Relaxed structures from a DFT study of Al on In's site at the coherent twin boundary on (111) in InAs (F-43m)

They can include metastable forms and reference structures, such as a clean host or a free molecule. Learned potentials proposed many of the starting structures, and made any amorphous part.

A guest at one site (AlAs120In119), relaxed in r2SCAN:
240
Lattice="12.9594 -7.4821 0 0 14.9643 0 0 0 35.287" pbc="T T T"
In 6.484 -3.742 -0.003
In 10.811 -3.747 0.015
In 4.321 0 -0.003
In 8.643 -0.002 -0.003
In 6.471 3.735 0.015
In 10.797 3.74 -0.003
In 0.002 7.485 -0.003
In 4.32 7.485 -0.003
In 8.639 7.479 -0.003
In 2.161 11.235 0.015
As 6.486 -3.744 2.642
As 0 -0.001 2.642
As 4.321 0 2.643
As 8.645 -0.004 2.642
As 2.16 3.742 2.642
As 10.795 3.739 2.642
As 0.001 7.488 2.642
As 4.32 7.488 2.642
As 8.636 7.479 2.643
As 10.821 -3.753 2.665
As 6.461 3.73 2.666
As 2.161 11.246 2.665
In 8.647 -4.991 3.525
In 10.806 -1.25 3.525
In 6.483 -1.248 3.518
In 8.635 2.491 3.525
In 2.161 6.237 3.517
In 6.475 6.232 3.525
In 10.799 6.234 3.518
In 0.001 9.983 3.525
In 4.321 9.982 3.526
In 2.161 -1.22 3.557
In 0.024 2.48 3.558
In 4.298 2.482 3.556
As 8.665 -4.999 6.169
As 6.486 -1.25 6.16
As 10.822 -1.262 6.169
As 2.16 -1.105 6.213
As 0.124 2.424 6.214
As 4.198 2.424 6.213
As 8.616 2.483 6.17
As 2.161 6.242 6.159
As 6.458 6.22 6.17
As 10.795 6.232 6.16
As 0.004 10.003 6.169
As 4.319 10.003 6.17
In 10.844 -6.241 7.047
In 4.304 -2.453 7.047
In 8.649 -2.498 7.047
Al 2.161 1.248 7.046
In 6.437 1.242 7.048
In 10.801 1.248 7.045
In 0.027 4.955 7.048
In 4.294 4.954 7.048
In 8.633 4.984 7.047
In 2.162 8.738 7.047
In 6.482 8.729 7.045
In 0.018 12.51 7.049
As 2.16 1.248 9.55
As 10.801 -6.235 9.7
As 4.319 -2.492 9.7
As 8.639 -2.494 9.701
As 6.478 1.247 9.7
As 10.799 1.248 9.699
As 0.001 4.987 9.7
As 4.319 4.987 9.7
As 8.64 4.989 9.7
As 2.16 8.729 9.701
As 6.48 8.729 9.699
As 0 12.473 9.701
In 2.16 -1.221 10.543
In 0.022 2.481 10.542
In 4.297 2.481 10.543
In 8.639 -4.988 10.579
In 6.478 -1.247 10.58
In 10.799 -1.247 10.578
In 8.638 2.494 10.579
In 2.159 6.234 10.58
In 6.479 6.235 10.579
In 10.8 6.237 10.579
In -0.001 9.977 10.578
In 4.319 9.977 10.578
As 8.641 -4.99 13.223
As 2.16 -1.232 13.194
As 6.48 -1.247 13.224
As 10.802 -1.247 13.222
As 0.012 2.487 13.194
As 4.307 2.487 13.194
As 8.638 2.492 13.222
As 2.16 6.236 13.224
As 6.477 6.235 13.223
As 10.799 6.235 13.224
As -0.001 9.98 13.222
As 4.32 9.979 13.222
In 6.482 -3.741 14.104
In 10.811 -3.747 14.087
In 0.001 0.002 14.098
In 4.317 0.001 14.098
In 8.641 -0.002 14.104
In 2.159 3.739 14.098
In 6.467 3.734 14.087
In 10.796 3.741 14.104
In 0.001 7.485 14.104
In 4.318 7.485 14.104
In 8.638 7.48 14.104
In 2.159 11.237 14.087
As 6.48 -3.741 16.75
As 10.804 -3.744 16.737
As 0.001 0.001 16.744
As 4.318 0.001 16.744
As 8.64 -0.001 16.75
As 2.16 3.74 16.744
As 6.474 3.738 16.737
As 10.798 3.741 16.75
As 0 7.483 16.749
As 4.319 7.483 16.75
As 8.639 7.481 16.75
As 2.159 11.229 16.737
In 10.8 -6.235 17.628
In 4.319 -2.493 17.628
In 8.644 -2.497 17.625
In 2.159 1.247 17.629
In 6.478 1.247 17.628
In 10.799 1.247 17.631
In 0 4.987 17.628
In 4.319 4.987 17.628
In 8.634 4.985 17.626
In 2.159 8.735 17.626
In 6.479 8.729 17.632
In 0 12.471 17.628
As 10.8 -6.235 20.275
As 4.319 -2.494 20.275
As 8.641 -2.496 20.273
As 2.159 1.247 20.276
As 6.479 1.247 20.275
As 10.799 1.247 20.277
As 0 4.988 20.275
As 4.319 4.987 20.275
As 8.637 4.987 20.273
As 2.159 8.732 20.273
As 6.479 8.729 20.278
As 0 12.471 20.275
In 8.639 -4.989 21.159
In 2.159 -1.247 21.159
In 6.48 -1.248 21.155
In 10.799 -1.248 21.158
In 0 2.494 21.158
In 4.319 2.493 21.159
In 8.638 2.493 21.159
In 2.159 6.236 21.155
In 6.478 6.234 21.159
In 10.797 6.234 21.155
In -0.001 9.977 21.158
In 4.319 9.976 21.159
As 8.639 -4.989 23.804
As 2.159 -1.247 23.804
As 6.48 -1.248 23.801
As 10.799 -1.247 23.804
As 0 2.493 23.804
As 4.319 2.493 23.804
As 8.639 2.493 23.804
As 2.159 6.235 23.801
As 6.479 6.234 23.804
As 10.799 6.235 23.801
As -0.001 9.976 23.804
As 4.319 9.976 23.804
In 6.479 -3.741 24.692
In 10.799 -3.742 24.691
In 4.32 -0.001 24.692
In 8.638 -0.001 24.692
In 2.159 3.741 24.692
In 6.479 3.74 24.692
In 10.798 3.741 24.692
In 0 7.481 24.692
In 4.318 7.482 24.692
In 8.639 7.481 24.692
In 12.958 7.481 24.692
In 2.159 11.223 24.692
As 6.48 -3.741 27.347
As 10.8 -3.742 27.346
As 4.321 -0.001 27.348
As 8.64 -0.001 27.347
As 2.16 3.742 27.348
As 6.48 3.741 27.347
As 10.8 3.741 27.347
As 0.001 7.482 27.347
As 4.32 7.481 27.347
As 8.64 7.481 27.347
As 2.16 11.223 27.347
As -0.001 14.963 27.348
In 8.641 -4.988 28.228
In 2.161 -1.247 28.229
In 6.481 -1.248 28.233
In 10.8 -1.248 28.228
In 0.001 2.494 28.229
In 4.32 2.494 28.229
In 8.64 2.494 28.229
In 2.161 6.236 28.233
In 6.481 6.235 28.229
In 10.799 6.234 28.233
In 0.001 9.976 28.229
In 4.32 9.976 28.229
As 8.641 -4.989 30.874
As 2.16 -1.248 30.875
As 6.483 -1.249 30.88
As 10.801 -1.248 30.874
As 0 2.494 30.875
As 4.321 2.494 30.875
As 8.64 2.493 30.874
As 2.161 6.237 30.879
As 6.48 6.234 30.875
As 10.798 6.233 30.88
As 0.001 9.976 30.874
As 4.32 9.976 30.874
In 10.8 -6.235 31.758
In 4.32 -2.495 31.758
In 8.645 -2.497 31.762
In 2.161 1.247 31.756
In 6.481 1.247 31.758
In 10.8 1.247 31.755
In 0.001 4.988 31.758
In 4.321 4.988 31.758
In 8.637 4.986 31.762
In 2.161 8.733 31.762
In 6.481 8.729 31.755
In 0.001 12.469 31.758
As 10.799 -6.236 34.405
As 4.322 -2.495 34.405
As 8.65 -2.5 34.41
As 2.161 1.247 34.402
As 6.481 1.246 34.405
As 10.8 1.246 34.4
As 0.001 4.989 34.405
As 4.32 4.989 34.405
As 8.631 4.982 34.41
As 2.161 8.74 34.41
As 6.481 8.729 34.4
As 0 12.469 34.405
In 0.001 0 35.283
In 2.161 3.741 35.283

A guest at one site (AlAs120In119), relaxed in r2SCAN:
240
Lattice="12.9594 -7.4821 0 0 14.9643 0 0 0 35.287" pbc="T T T"
In 6.481 -3.739 0.002
In 10.802 -3.743 0.002
In 0.001 0 -0.003
In 8.64 0 -0.003
In 10.798 3.739 0.001
In 0.003 7.481 0.002
In 4.32 7.482 -0.003
In 8.638 7.481 0.001
In 2.16 11.226 0.001
As 6.481 -3.736 2.649
As 10.804 -3.745 2.649
As 0 -0.001 2.644
As 4.32 -0.003 2.639
As 8.641 -0.001 2.644
As 2.158 3.743 2.639
As 6.483 3.743 2.639
As 10.796 3.737 2.649
As 0.006 7.48 2.649
As 4.32 7.483 2.644
As 8.635 7.48 2.649
As 2.159 11.229 2.649
In 8.64 -4.988 3.528
In 2.16 -1.24 3.534
In 6.481 -1.24 3.534
In 10.802 -1.248 3.524
In 0.007 2.49 3.534
In 4.321 2.494 3.503
In 8.635 2.49 3.534
In 2.167 6.232 3.534
In 6.474 6.232 3.534
In 10.799 6.234 3.524
In 0.001 9.976 3.528
In 4.321 9.978 3.524
As 4.32 2.494 6.143
As 8.64 -4.988 6.173
As 2.162 -1.233 6.182
As 6.479 -1.233 6.182
As 10.801 -1.247 6.168
As 0.014 2.488 6.182
As 8.627 2.488 6.182
As 2.172 6.227 6.182
As 6.469 6.227 6.182
As 10.8 6.235 6.168
As 0.001 9.976 6.173
As 4.321 9.977 6.168
In 10.805 -6.235 7.055
In 4.321 -2.493 7.053
In 8.639 -2.491 7.055
In 10.797 1.247 7.055
In 2.185 1.261 7.087
In 6.457 1.261 7.087
In 0.002 4.988 7.053
In 4.321 4.961 7.087
In 8.64 4.988 7.053
In 2.163 8.726 7.055
In 6.479 8.726 7.055
In 0.003 12.474 7.055
As 10.824 -6.227 9.709
As 8.621 -2.478 9.709
As 12.957 -2.492 9.706
As 10.776 1.255 9.709
As 8.644 4.99 9.706
As 2.164 8.704 9.709
As 6.476 8.704 9.709
As 0.02 12.486 9.709
As 4.32 12.466 9.706
As 2.283 1.317 9.753
As 6.358 1.317 9.753
As 4.32 4.847 9.753
In 8.64 -4.989 10.578
In 2.182 -1.212 10.582
In 6.458 -1.212 10.582
In 10.794 -1.244 10.584
In 0.042 2.495 10.581
Al 4.32 2.494 10.58
In 8.598 2.495 10.581
In 2.18 6.198 10.582
In 6.46 6.198 10.582
In 10.805 6.238 10.584
In 0 9.976 10.578
In 4.32 9.969 10.584
As 4.32 2.494 13.072
As 8.64 -4.988 13.223
As 2.16 -1.244 13.224
As 6.481 -1.244 13.224
As 10.8 -1.247 13.227
As 0.003 2.492 13.224
As 8.638 2.492 13.224
As 2.163 6.234 13.224
As 6.478 6.234 13.224
As 10.8 6.235 13.227
As 0 9.976 13.223
As 4.32 9.976 13.227
In 6.48 -3.739 14.103
In 10.801 -3.742 14.103
In 0 0 14.107
In 4.32 0.027 14.066
In 8.64 0 14.107
In 2.183 3.727 14.066
In 6.457 3.728 14.066
In 10.798 3.74 14.103
In 0.002 7.481 14.103
In 4.32 7.482 14.107
In 8.638 7.481 14.103
In 2.16 11.225 14.103
As 6.481 -3.739 16.748
As 10.801 -3.743 16.748
As 4.32 0.014 16.719
As 2.172 3.734 16.719
As 6.467 3.734 16.719
As 10.798 3.739 16.748
As 0.003 7.482 16.748
As 8.637 7.482 16.748
As 2.159 11.226 16.748
As 0 0 16.751
As 8.64 0 16.751
As 4.32 7.482 16.751
In 4.32 -2.481 17.613
In 8.642 -2.495 17.631
In 2.162 1.248 17.623
In 6.477 1.248 17.623
In 10.801 1.245 17.631
In 0.011 4.981 17.613
In 4.319 4.985 17.623
In 8.628 4.981 17.613
In 12.956 4.988 17.631
In 2.16 8.731 17.631
In 6.478 8.731 17.631
In 10.798 8.727 17.631
As 4.319 -2.488 20.263
As 8.64 -2.494 20.276
As 2.161 1.248 20.27
As 6.478 1.248 20.27
As 10.8 1.246 20.276
As 0.005 4.985 20.263
As 4.319 4.986 20.27
As 8.634 4.985 20.263
As 12.958 4.988 20.276
As 2.16 8.73 20.276
As 6.479 8.73 20.276
As 10.798 8.728 20.276
In 8.639 -4.988 21.158
In 10.804 -1.25 21.152
In 2.16 -1.246 21.154
In 6.478 -1.246 21.154
In 0 2.494 21.154
In 4.319 2.494 21.156
In 8.638 2.494 21.154
In 2.16 6.234 21.154
In 6.478 6.234 21.154
In 10.793 6.232 21.152
In -0.001 9.976 21.158
In 4.319 9.982 21.152
As 8.639 -4.988 23.803
As 2.16 -1.247 23.799
As 6.479 -1.247 23.799
As 10.801 -1.248 23.798
As 0 2.494 23.799
As 4.319 2.494 23.801
As 8.638 2.494 23.799
As 2.159 6.234 23.799
As 6.479 6.234 23.799
As 10.796 6.234 23.798
As -0.001 9.976 23.803
As 4.319 9.979 23.798
In 6.478 -3.741 24.689
In 10.799 -3.742 24.689
In 4.319 0 24.689
In 8.64 -0.001 24.686
In 2.159 3.741 24.689
In 6.478 3.741 24.689
In 10.798 3.741 24.689
In -0.001 7.481 24.689
In 4.319 7.483 24.686
In 8.638 7.481 24.689
In 12.957 7.481 24.686
In 2.159 11.224 24.689
As 6.479 -3.741 27.345
As 10.799 -3.741 27.345
As -0.001 0 27.342
As 4.319 0 27.345
As 8.639 0 27.342
As 2.159 3.741 27.345
As 6.48 3.741 27.345
As 10.799 3.741 27.345
As 0 7.482 27.345
As 4.319 7.482 27.342
As 8.639 7.482 27.345
As 2.16 11.223 27.345
In 8.64 -4.988 28.227
In 2.159 -1.247 28.227
In 6.48 -1.247 28.227
In 10.799 -1.247 28.226
In 0 2.494 28.227
In 4.32 2.494 28.226
In 8.64 2.494 28.227
In 2.16 6.236 28.227
In 6.479 6.236 28.227
In 10.8 6.236 28.226
In 0 9.976 28.227
In 4.32 9.976 28.226
As 8.639 -4.988 30.873
As 2.159 -1.248 30.873
As 6.48 -1.248 30.873
As 10.798 -1.247 30.872
As -0.001 2.494 30.873
As 4.319 2.494 30.872
As 8.64 2.494 30.873
As 2.159 6.236 30.872
As 6.479 6.236 30.873
As 10.8 6.236 30.872
As 0 9.976 30.873
As 4.319 9.975 30.872
In 10.799 -6.235 31.757
In 4.32 -2.495 31.753
In 8.64 -2.495 31.757
In 2.16 1.247 31.754
In 6.48 1.247 31.754
In 10.8 1.247 31.757
In -0.001 4.989 31.753
In 4.32 4.988 31.754
In 8.641 4.989 31.753
In 2.16 8.73 31.757
In 6.48 8.73 31.757
In 0 12.47 31.757
As 8.641 -2.495 34.404
As 12.958 -2.493 34.4
As 2.16 1.247 34.4
As 6.48 1.247 34.4
As 10.801 1.246 34.404
As 4.32 4.988 34.4
As 8.641 4.989 34.4
As 12.958 4.987 34.404
As 2.16 8.731 34.404
As 6.48 8.731 34.404
As 10.798 8.728 34.404
As 4.32 12.468 34.4
In 4.32 -0.002 35.28
In 2.158 3.742 35.28
In 6.482 3.742 35.28

A guest at one site (AlAs120In119), relaxed in r2SCAN:
240
Lattice="12.9594 -7.4821 0 0 14.9643 0 0 0 35.287" pbc="T T T"
In 6.48 -3.734 -0.002
In 10.806 -3.743 -0.002
In 4.32 0.028 0.032
In 2.184 3.728 0.032
In 6.456 3.728 0.032
In 10.794 3.738 -0.002
In 0.006 7.479 -0.002
In 8.635 7.479 -0.002
In 2.161 11.23 -0.002
As 10.823 -3.751 2.643
As 6.478 -3.716 2.643
As 8.643 -0.002 2.636
As 10.777 3.731 2.643
As 0.021 7.468 2.643
As 4.32 7.486 2.636
As 8.619 7.468 2.643
As 12.956 7.481 2.636
As 2.163 11.249 2.643
As 4.32 0.142 2.69
As 2.283 3.671 2.69
As 6.358 3.671 2.69
In 8.641 -4.988 3.515
In 2.18 -1.209 3.516
In 6.461 -1.209 3.516
In 10.807 -1.25 3.514
In 0.043 2.492 3.516
Al 4.321 2.495 3.52
In 8.598 2.493 3.516
In 2.183 6.2 3.516
In 6.458 6.2 3.516
In 10.794 6.232 3.514
In 0.001 9.977 3.515
In 4.321 9.984 3.514
As 4.321 2.494 6.012
As 8.641 -4.988 6.159
As 2.162 -1.246 6.159
As 6.479 -1.246 6.158
As 10.801 -1.247 6.157
As 0.002 2.495 6.158
As 8.639 2.495 6.158
As 2.161 6.234 6.158
As 6.48 6.234 6.159
As 10.8 6.235 6.157
As 0.001 9.977 6.159
As 4.321 9.977 6.157
In 10.802 -6.236 7.043
In 4.321 -2.493 7.043
In 8.641 -2.492 7.043
In 10.8 1.247 7.043
In 2.183 1.26 7.007
In 6.459 1.26 7.008
In 0.001 4.989 7.043
In 4.321 4.964 7.007
In 8.641 4.989 7.043
In 2.163 8.729 7.043
In 6.48 8.729 7.043
In 0.001 12.472 7.043
As 10.802 -6.234 9.697
As 4.32 -2.496 9.696
As 8.639 -2.493 9.697
As 10.798 1.248 9.697
As 2.172 1.254 9.669
As 6.469 1.254 9.669
As -0.001 4.989 9.696
As 4.32 4.975 9.669
As 8.642 4.989 9.696
As 2.161 8.728 9.697
As 6.48 8.728 9.697
As 0.002 12.471 9.697
In 8.64 -4.988 10.578
In 2.163 -1.239 10.566
In 6.477 -1.239 10.566
In 10.799 -1.247 10.578
In 0.009 2.492 10.566
In 4.32 2.494 10.581
In 8.631 2.492 10.566
In 2.166 6.229 10.566
In 6.474 6.229 10.566
In 10.801 6.235 10.578
In 0 9.976 10.578
In 4.32 9.975 10.578
As 8.64 -4.988 13.222
As 2.16 -1.243 13.214
As 6.481 -1.243 13.214
As 10.801 -1.247 13.223
As 0.004 2.492 13.214
As 4.32 2.494 13.223
As 8.637 2.492 13.214
As 2.164 6.233 13.214
As 6.477 6.233 13.214
As 10.8 6.235 13.223
As 0.001 9.976 13.222
As 4.32 9.977 13.223
In 6.48 -3.737 14.1
In 10.803 -3.743 14.1
In 0.001 0 14.102
In 4.32 -0.001 14.102
In 8.639 0 14.102
In 2.159 3.741 14.102
In 6.481 3.741 14.102
In 10.797 3.739 14.1
In 0.004 7.48 14.1
In 4.32 7.481 14.102
In 8.637 7.48 14.1
In 2.16 11.227 14.1
As 6.48 -3.74 16.747
As 10.801 -3.742 16.747
As 0 0 16.749
As 4.32 0 16.749
As 8.64 0 16.749
As 2.16 3.741 16.749
As 6.48 3.741 16.749
As 10.798 3.74 16.747
As 0.002 7.481 16.747
As 4.32 7.482 16.749
As 8.639 7.481 16.747
As 2.16 11.225 16.747
In 4.32 -2.494 17.633
In 8.641 -2.495 17.63
In 2.16 1.247 17.632
In 6.48 1.247 17.632
In 10.8 1.246 17.63
In 0 4.987 17.633
In 4.32 4.988 17.632
In 8.639 4.988 17.633
In 2.16 8.73 17.63
In 6.48 8.73 17.63
In 10.799 8.728 17.63
In -0.001 12.469 17.63
As 10.799 -6.236 20.277
As 4.32 -2.494 20.279
As 8.64 -2.495 20.277
As 2.16 1.247 20.278
As 6.48 1.247 20.278
As 10.8 1.246 20.277
As 0 4.988 20.279
As 4.32 4.988 20.278
As 8.639 4.988 20.279
As 2.16 8.729 20.277
As 6.48 8.729 20.277
As 0 12.47 20.277
In 8.639 -4.989 21.161
In 2.159 -1.248 21.161
In 6.48 -1.247 21.161
In 10.799 -1.247 21.161
In -0.001 2.493 21.161
In 4.319 2.493 21.161
In 8.64 2.493 21.161
In 2.16 6.235 21.161
In 6.479 6.235 21.161
In 10.799 6.235 21.161
In 0 9.976 21.161
In 4.319 9.975 21.161
As 8.639 -4.989 23.807
As 2.158 -1.247 23.807
As 6.48 -1.247 23.807
As 10.799 -1.247 23.806
As -0.001 2.492 23.807
As 4.319 2.494 23.807
As 8.639 2.492 23.807
As 2.16 6.235 23.807
As 6.478 6.235 23.807
As 10.799 6.235 23.806
As 0 9.976 23.806
As 4.319 9.976 23.806
In 6.478 -3.741 24.694
In 10.799 -3.742 24.694
In 4.319 -0.001 24.694
In 8.64 -0.001 24.698
In 2.159 3.741 24.694
In 6.479 3.741 24.694
In 10.798 3.741 24.694
In -0.001 7.481 24.694
In 4.319 7.483 24.698
In 8.639 7.481 24.694
In 12.958 7.481 24.698
In 2.159 11.223 24.694
As 6.479 -3.741 27.349
As 10.8 -3.741 27.349
As 4.32 0 27.349
As 2.159 3.741 27.349
As 6.48 3.741 27.35
As 10.799 3.741 27.349
As 0 7.482 27.349
As 8.639 7.482 27.349
As 2.16 11.224 27.349
As 8.642 -0.002 27.355
As 4.32 7.485 27.354
As 12.957 7.481 27.355
In 8.64 -4.988 28.23
In 2.16 -1.247 28.233
In 6.48 -1.247 28.233
In 10.804 -1.249 28.237
In 0 2.494 28.233
In 4.32 2.494 28.23
In 8.64 2.494 28.233
In 2.16 6.235 28.233
In 6.48 6.235 28.233
In 10.796 6.233 28.237
In 0 9.976 28.23
In 4.32 9.981 28.237
As 8.639 -4.988 30.874
As 10.809 -1.253 30.884
As 2.158 -1.247 30.879
As 6.481 -1.247 30.879
As -0.001 2.493 30.879
As 4.319 2.494 30.875
As 8.64 2.493 30.879
As 2.16 6.236 30.879
As 6.479 6.236 30.879
As 10.79 6.23 30.884
As 0 9.976 30.874
As 4.319 9.987 30.884
In 4.32 -2.482 31.775
In 8.643 -2.495 31.757
In 2.16 1.247 31.758
In 6.479 1.248 31.758
In 10.802 1.245 31.757
In 0.01 4.982 31.775
In 4.32 4.988 31.758
In 8.63 4.982 31.775
In 12.956 4.988 31.757
In 2.161 8.733 31.757
In 6.479 8.732 31.757
In 10.797 8.727 31.757
As 4.32 -2.47 34.426
As 8.645 -2.496 34.403
As 2.159 1.247 34.403
As 6.48 1.247 34.403
As 10.804 1.244 34.403
As 0.021 4.976 34.426
As 4.32 4.989 34.403
As 8.619 4.976 34.426
As 12.954 4.986 34.403
As 2.161 8.735 34.403
As 6.479 8.735 34.403
As 10.795 8.726 34.403
In 8.642 -0.001 35.279
In 4.32 7.485 35.279
In 12.958 7.481 35.279

A guest at one site (AlAs120In119), relaxed in r2SCAN:
240
Lattice="12.9594 -7.4821 0 0 14.9643 0 0 0 35.287" pbc="T T T"
In 8.64 0 0
In 4.321 7.482 0
As 6.479 -3.741 2.642
As 10.799 -3.741 2.64
As 0 0 2.64
As 4.32 0.001 2.641
As 8.639 0 2.648
As 2.16 3.742 2.64
As 6.48 3.742 2.642
As 10.799 3.741 2.64
As 0 7.482 2.642
As 4.32 7.483 2.648
As 8.639 7.483 2.64
As 2.16 11.223 2.641
In 8.64 -4.988 3.524
In 2.16 -1.247 3.521
In 6.478 -1.247 3.528
In 10.802 -1.248 3.527
In 0 2.495 3.52
In 4.32 2.495 3.524
In 8.64 2.497 3.528
In 2.158 6.234 3.528
In 6.482 6.235 3.527
In 10.799 6.235 3.52
In 0 9.977 3.524
In 4.32 9.979 3.528
As 8.639 -4.987 6.169
As 10.803 -1.251 6.174
As 2.158 -1.245 6.166
As 6.473 -1.248 6.174
As -0.001 2.493 6.166
As 4.319 2.495 6.169
As 8.641 2.5 6.174
As 2.155 6.231 6.174
As 6.485 6.234 6.174
As 10.801 6.237 6.166
As -0.001 9.977 6.169
As 4.317 9.983 6.174
In 10.801 -6.235 7.054
In 4.31 -2.488 7.072
In 8.637 -2.492 7.055
In 2.158 1.247 7.055
In 6.481 1.249 7.055
In 10.799 1.246 7.055
In 0 4.978 7.072
In 4.322 4.99 7.055
In 8.648 4.994 7.072
In 2.159 8.728 7.055
In 6.477 8.731 7.055
In 0 12.473 7.054
As 10.797 -6.234 9.709
As 4.297 -2.482 9.732
As 8.632 -2.492 9.709
As 12.958 -2.518 9.732
As 2.16 1.248 9.709
As 10.8 1.242 9.709
As 6.483 1.251 9.709
As 4.324 4.99 9.709
As 8.659 5 9.731
As 12.958 4.987 9.709
As 2.157 8.724 9.709
As 6.474 8.733 9.709
In 8.636 -4.987 10.586
In 12.958 -5.016 10.623
In 10.798 -1.253 10.59
In 2.134 -1.233 10.624
In 6.472 -1.244 10.591
In 4.32 2.495 10.586
In 8.644 2.498 10.59
In 12.958 2.492 10.586
In 2.158 6.228 10.591
In 6.484 6.238 10.59
In 10.821 6.249 10.623
In 4.312 9.98 10.59
As 8.636 -4.986 13.229
As 10.801 -1.272 13.234
As 6.455 -1.237 13.235
As 4.322 2.496 13.229
As 8.659 2.51 13.234
As 2.156 6.209 13.235
As 6.502 6.245 13.234
As -0.001 9.973 13.229
As 4.299 9.991 13.234
As 12.958 -5.129 13.28
As 2.037 -1.177 13.281
As 10.92 6.306 13.28
Al 12.958 -7.482 14.108
In 10.818 -3.778 14.108
In 6.472 -3.738 14.107
In 4.276 0.002 14.108
In 8.638 0 14.105
In 2.139 3.703 14.108
In 6.485 3.745 14.107
In 10.821 3.778 14.108
In -0.001 7.475 14.106
In 4.318 7.482 14.105
In 8.68 7.484 14.108
In 2.136 11.258 14.108
As 0 0 16.6
As 6.479 -3.741 16.752
As 10.801 -3.742 16.751
As 4.318 -0.002 16.752
As 8.639 0 16.75
As 2.157 3.74 16.751
As 6.479 3.741 16.752
As 10.799 3.743 16.751
As 0 7.482 16.751
As 4.319 7.481 16.75
As 8.641 7.48 16.751
As 2.16 11.225 16.752
In 10.821 -6.249 17.593
In 4.319 -2.495 17.633
In 8.64 -2.495 17.63
In 2.137 1.234 17.594
In 6.478 1.246 17.63
In 10.799 1.248 17.63
In -0.001 4.988 17.632
In 4.318 4.986 17.63
In 8.639 4.987 17.633
In 2.159 8.729 17.63
In 6.48 8.728 17.63
In -0.001 12.496 17.593
As 10.812 -6.243 20.245
As 2.148 1.239 20.247
As 0 12.484 20.246
As 4.32 -2.495 20.278
As 8.642 -2.495 20.275
As 6.478 1.244 20.275
As 10.799 1.249 20.275
As 0 4.988 20.277
As 4.317 4.987 20.275
As 8.639 4.987 20.277
As 2.161 8.731 20.275
As 6.482 8.726 20.275
In 8.651 -4.996 21.14
In -0.001 2.49 21.15
In 4.308 2.486 21.14
In 10.802 6.236 21.15
In 0 9.989 21.14
In 2.157 -1.247 21.15
In 6.481 -1.25 21.157
In 10.8 -1.246 21.157
In 8.637 2.493 21.157
In 2.159 6.236 21.157
In 6.478 6.232 21.157
In 4.322 9.975 21.157
As 8.645 -4.992 23.788
As 2.159 -1.247 23.796
As 6.481 -1.249 23.801
As 10.8 -1.247 23.801
As 0 2.492 23.795
As 4.315 2.49 23.789
As 8.639 2.493 23.801
As 2.16 6.235 23.801
As 6.479 6.233 23.801
As 10.801 6.235 23.795
As 0 9.981 23.789
As 4.321 9.975 23.801
In 6.485 -3.745 24.683
In 10.8 -3.743 24.685
In 0 -0.001 24.686
In 4.319 -0.001 24.685
In 8.64 -0.001 24.689
In 2.159 3.739 24.685
In 6.475 3.737 24.683
In 10.8 3.741 24.685
In 0 7.487 24.682
In 4.32 7.481 24.689
In 8.641 7.481 24.685
In 2.16 11.223 24.685
As 6.483 -3.743 27.339
As 10.801 -3.742 27.34
As 0.001 -0.001 27.342
As 4.321 0 27.341
As 8.641 -0.001 27.343
As 2.161 3.74 27.341
As 6.479 3.739 27.339
As 10.801 3.741 27.341
As 0.001 7.484 27.339
As 4.321 7.482 27.343
As 8.641 7.482 27.34
As 2.161 11.223 27.341
In 8.642 -4.989 28.225
In 2.161 -1.247 28.223
In 6.481 -1.248 28.223
In 10.802 -1.247 28.222
In 0.001 2.494 28.223
In 4.321 2.493 28.225
In 8.64 2.494 28.222
In 2.16 6.235 28.223
In 6.481 6.234 28.222
In 10.801 6.235 28.223
In 0.001 9.976 28.225
In 4.322 9.977 28.223
As 8.64 -4.988 30.87
As 2.161 -1.247 30.869
As 6.48 -1.248 30.869
As 10.8 -1.248 30.869
As 0.001 2.494 30.869
As 4.321 2.494 30.871
As 8.64 2.494 30.869
As 2.16 6.235 30.869
As 6.481 6.235 30.869
As 10.8 6.235 30.869
As 0.001 9.975 30.871
As 4.32 9.976 30.869
In 10.801 -6.235 31.751
In 4.321 -2.494 31.752
In 8.64 -2.493 31.752
In 2.161 1.247 31.752
In 6.481 1.247 31.752
In 10.8 1.246 31.752
In 0.001 4.988 31.752
In 4.321 4.989 31.752
In 8.641 4.988 31.752
In 2.162 8.728 31.752
In 6.48 8.729 31.752
In 0.001 12.47 31.752
As 10.8 -6.235 34.398
As 4.32 -2.494 34.399
As 8.639 -2.493 34.399
As 2.161 1.247 34.398
As 6.481 1.247 34.4
As 10.799 1.246 34.399
As 0 4.988 34.399
As 4.321 4.989 34.4
As 8.64 4.988 34.398
As 2.161 8.728 34.4
As 6.479 8.729 34.4
As 0 12.47 34.398
In 6.48 -3.741 35.282
In 10.8 -3.741 35.281
In 0.001 0 35.28
In 4.321 0 35.281
In 2.161 3.742 35.281
In 6.481 3.741 35.282
In 10.8 3.741 35.281
In 0.001 7.482 35.282
In 8.64 7.482 35.281
In 2.161 11.223 35.281
